Relaxed structures: Cr(110) on TaN-ended TaN(10−11) (tungsten carbide structure)

The metal film is strained to fit the substrate, and the learned potential PET-MAD placed it. DFT then relaxed the substrate's upper half and the film's two nearest planes, with the rest of the film rigid.

The strained film alone (64 Cr atoms), relaxed in r2SCAN+rVV10:
64
Lattice="-0.9743 -8.2117 0 11.2803 2.7372 0 0 0 26.9745" pbc="T T F"
Cr 1.049 -6.577 15.526
Cr 3.869 -5.893 15.526
Cr 6.69 -5.209 15.526
Cr 9.51 -4.524 15.526
Cr 1.998 -4.353 15.526
Cr 4.818 -3.669 15.526
Cr 7.638 -2.985 15.526
Cr 0.127 -2.813 15.526
Cr 10.458 -2.3 15.526
Cr 2.947 -2.129 15.526
Cr 5.767 -1.445 15.526
Cr 8.587 -0.76 15.526
Cr 1.075 -0.589 15.526
Cr 3.895 0.095 15.526
Cr 6.715 0.779 15.526
Cr 9.535 1.464 15.526
Cr -0.361 -6.919 17.653
Cr 2.459 -6.235 17.653
Cr 5.279 -5.551 17.653
Cr 8.1 -4.866 17.653
Cr 0.588 -4.695 17.653
Cr 3.408 -4.011 17.653
Cr 6.228 -3.327 17.653
Cr 9.048 -2.642 17.653
Cr 1.536 -2.471 17.653
Cr 4.356 -1.787 17.653
Cr 7.177 -1.103 17.653
Cr 9.997 -0.418 17.653
Cr 2.485 -0.247 17.653
Cr 5.305 0.437 17.653
Cr 8.125 1.121 17.653
Cr 10.945 1.806 17.653
Cr 1.049 -6.577 19.783
Cr 3.869 -5.893 19.783
Cr 6.689 -5.209 19.783
Cr 9.509 -4.524 19.783
Cr 1.998 -4.353 19.783
Cr 4.818 -3.669 19.783
Cr 7.638 -2.985 19.783
Cr 0.126 -2.814 19.783
Cr 10.458 -2.3 19.783
Cr 2.946 -2.129 19.783
Cr 5.766 -1.445 19.783
Cr 8.587 -0.761 19.783
Cr 1.075 -0.59 19.783
Cr 3.895 0.095 19.783
Cr 6.715 0.779 19.783
Cr 9.535 1.463 19.783
Cr -0.361 -6.92 21.866
Cr 2.459 -6.235 21.866
Cr 5.279 -5.551 21.866
Cr 8.099 -4.867 21.866
Cr 0.588 -4.695 21.866
Cr 3.408 -4.011 21.866
Cr 6.228 -3.327 21.866
Cr 9.048 -2.643 21.866
Cr 1.536 -2.472 21.866
Cr 4.356 -1.787 21.866
Cr 7.176 -1.103 21.866
Cr 9.997 -0.419 21.866
Cr 2.485 -0.247 21.866
Cr 5.305 0.437 21.866
Cr 8.125 1.121 21.866
Cr 10.945 1.805 21.866

The substrate's slab alone (40 N and 40 Ta atoms), relaxed in r2SCAN+rVV10:
80
Lattice="-0.9743 -8.2117 0 11.2803 2.7372 0 0 0 26.9745" pbc="T T F"
Ta 1.256 -7.361 5.5
Ta 0.212 -4.624 5.5
Ta 4.32 -4.624 5.5
Ta 8.428 -4.624 5.5
Ta 3.275 -1.887 5.5
Ta 7.384 -1.887 5.5
Ta 6.339 0.85 5.5
Ta 10.447 0.85 5.5
N -0.743 -8.124 5.837
N 2.321 -5.387 5.837
N 6.429 -5.387 5.837
N 1.276 -2.65 5.837
N 5.385 -2.65 5.837
N 9.493 -2.65 5.837
N 4.34 0.087 5.837
N 8.448 0.087 5.837
Ta 3.28 -6.589 7.373
Ta 2.235 -3.852 7.373
Ta 6.344 -3.851 7.373
Ta 10.452 -3.851 7.373
Ta 1.191 -1.114 7.373
Ta 5.299 -1.114 7.373
Ta 9.407 -1.114 7.373
Ta 8.363 1.623 7.373
N 1.236 -7.369 7.665
N 0.192 -4.631 7.665
N 4.3 -4.631 7.665
N 8.408 -4.631 7.665
N 3.255 -1.894 7.665
N 7.364 -1.894 7.665
N 6.319 0.843 7.665
N 10.427 0.843 7.665
Ta 1.186 -5.819 9.279
Ta 5.294 -5.819 9.279
Ta 0.141 -3.082 9.279
Ta 4.249 -3.082 9.279
Ta 8.357 -3.082 9.279
Ta 3.204 -0.345 9.279
Ta 7.313 -0.345 9.279
Ta 10.377 2.392 9.279
N 3.235 -6.606 9.586
N 2.19 -3.868 9.586
N 6.299 -3.869 9.587
N 10.407 -3.867 9.587
N 1.145 -1.131 9.586
N 5.254 -1.13 9.587
N 9.362 -1.132 9.587
N 8.318 1.607 9.588
Ta 0.131 -7.788 11.192
Ta 3.194 -5.051 11.19
Ta 7.302 -5.055 11.196
Ta 2.15 -2.318 11.193
Ta 6.257 -2.313 11.192
Ta 10.366 -2.318 11.195
Ta 5.212 0.419 11.194
Ta 9.322 0.423 11.193
N 1.146 -5.834 11.498
N 5.251 -5.838 11.497
N 0.099 -3.099 11.498
N 4.21 -3.097 11.496
N 8.315 -3.1 11.499
N 3.162 -0.362 11.497
N 7.272 -0.36 11.498
N 10.337 2.377 11.5
Ta 2.228 -6.987 13.067
Ta 1.171 -4.258 13.079
Ta 5.286 -4.254 13.066
Ta 9.387 -4.258 13.079
Ta 0.14 -1.514 13.066
Ta 4.231 -1.523 13.076
Ta 8.353 -1.513 13.068
Ta 7.293 1.214 13.078
N -0.012 -7.835 13.311
N 3.054 -5.094 13.308
N 7.151 -5.115 13.324
N 2.01 -2.379 13.318
N 6.105 -2.356 13.312
N 10.219 -2.381 13.322
N 5.061 0.362 13.322
N 9.176 0.375 13.311
